Relaxed structures from a DFT study of the reaction AsH3(g) → AsH2* + H* (dissociative adsorption) at the two atoms of one dimer (bare Si and bare Si) on clean Si(001)-2×1

They can include metastable forms and reference structures, such as a clean host or a free molecule. Learned potentials proposed many of the starting structures, and made any amorphous part.

A slab (AsH35Si112), relaxed in r2SCAN+rVV10 with the first 64 atoms held:
148
Lattice="15.3748 0 0 0 15.3748 0 0 0 27.5" pbc="T T F"
H 1.922 0.789 6
H 5.766 0.789 6
H 9.609 0.789 6
H 13.453 0.789 6
H 1.922 3.055 6
H 5.766 3.055 6
H 9.609 3.055 6
H 13.453 3.055 6
H 1.922 4.633 6
H 5.766 4.633 6
H 9.609 4.633 6
H 13.453 4.633 6
H 1.922 6.899 6
H 5.766 6.899 6
H 9.609 6.899 6
H 13.453 6.899 6
H 1.922 8.476 6
H 5.766 8.476 6
H 9.609 8.476 6
H 13.453 8.476 6
H 1.922 10.742 6
H 5.766 10.742 6
H 9.609 10.742 6
H 13.453 10.742 6
H 1.922 12.32 6
H 5.766 12.32 6
H 9.609 12.32 6
H 13.453 12.32 6
H 1.922 14.586 6
H 5.766 14.586 6
H 9.609 14.586 6
H 13.453 14.586 6
Si 1.922 1.922 6.968
Si 5.766 1.922 6.968
Si 9.609 1.922 6.968
Si 13.453 1.922 6.968
Si 1.922 5.766 6.968
Si 5.766 5.766 6.968
Si 9.609 5.766 6.968
Si 13.453 5.766 6.968
Si 1.922 9.609 6.968
Si 5.766 9.609 6.968
Si 9.609 9.609 6.968
Si 13.453 9.609 6.968
Si 1.922 13.453 6.968
Si 5.766 13.453 6.968
Si 9.609 13.453 6.968
Si 13.453 13.453 6.968
Si 0 1.922 8.327
Si 3.844 1.922 8.327
Si 7.687 1.922 8.327
Si 11.531 1.922 8.327
Si 0 5.766 8.327
Si 3.844 5.766 8.327
Si 7.687 5.766 8.327
Si 11.531 5.766 8.327
Si 0 9.609 8.327
Si 3.844 9.609 8.327
Si 7.687 9.609 8.327
Si 11.531 9.609 8.327
Si 0 13.453 8.327
Si 3.844 13.453 8.327
Si 7.687 13.453 8.327
Si 11.531 13.453 8.327
Si 3.86 0 9.685
Si 7.63 0 9.683
Si 15.309 0.001 9.685
Si 3.908 3.844 9.679
Si 7.673 3.844 9.682
Si 11.596 3.844 9.68
Si 15.355 3.844 9.685
Si 3.86 7.687 9.685
Si 7.63 7.687 9.683
Si 11.55 7.689 9.685
Si 15.308 7.687 9.685
Si 3.908 11.531 9.681
Si 7.672 11.531 9.683
Si 11.592 11.531 9.684
Si 15.355 11.531 9.686
Si 11.55 15.373 9.685
Si 1.889 0.001 10.943
Si 9.586 -0.001 10.944
Si 1.952 3.844 10.935
Si 9.643 3.844 10.936
Si 1.889 7.687 10.942
Si 9.586 7.688 10.944
Si 1.953 11.531 10.937
Si 9.637 11.531 10.945
Si 5.739 -0.001 11.137
Si 13.423 0.002 11.148
Si 5.793 3.844 11.133
Si 13.479 3.844 11.144
Si 5.739 7.688 11.137
Si 13.423 7.685 11.148
Si 5.796 11.531 11.138
Si 13.478 11.531 11.146
Si 1.92 1.927 12.267
Si 9.613 1.92 12.257
Si 1.92 5.761 12.267
Si 9.613 5.767 12.257
Si 1.921 9.611 12.267
Si 9.606 9.61 12.271
Si 1.922 13.451 12.267
Si 9.606 13.452 12.272
Si 5.771 1.923 12.54
Si 5.771 5.765 12.539
Si 5.767 9.609 12.545
Si 5.767 13.453 12.545
Si 13.436 1.926 12.558
Si 13.437 5.762 12.558
Si 13.445 9.61 12.557
Si 13.445 13.452 12.556
Si 0.101 1.821 13.804
Si 7.815 1.833 13.756
Si 3.744 2.028 13.791
Si 11.406 2.049 13.816
Si 11.406 5.639 13.816
Si 3.744 5.66 13.791
Si 0.101 5.866 13.803
Si 7.815 5.854 13.757
Si 0.105 9.506 13.803
Si 7.788 9.499 13.806
Si 3.741 9.721 13.798
Si 11.414 9.713 13.812
Si 3.742 13.343 13.798
Si 11.415 13.35 13.812
Si 0.105 13.553 13.803
Si 7.788 13.563 13.805
Si 2.862 -0.001 14.529
Si 10.53 0.014 14.525
Si 0.989 3.843 14.549
Si 2.862 7.689 14.529
Si 10.53 7.675 14.525
Si 1.003 11.53 14.539
Si 8.665 11.531 14.543
Si 8.552 3.844 14.752
Si 0.64 0 15.246
Si 8.306 0.022 15.233
Si 0.641 7.686 15.247
Si 8.305 7.665 15.234
Si 3.23 3.845 15.255
Si 10.904 3.845 15.327
Si 3.229 11.532 15.266
Si 10.886 11.532 15.263
H 5.817 3.849 16.662
As 7.32 3.84 16.835
H 7.514 2.673 17.754
H 7.526 4.99 17.773
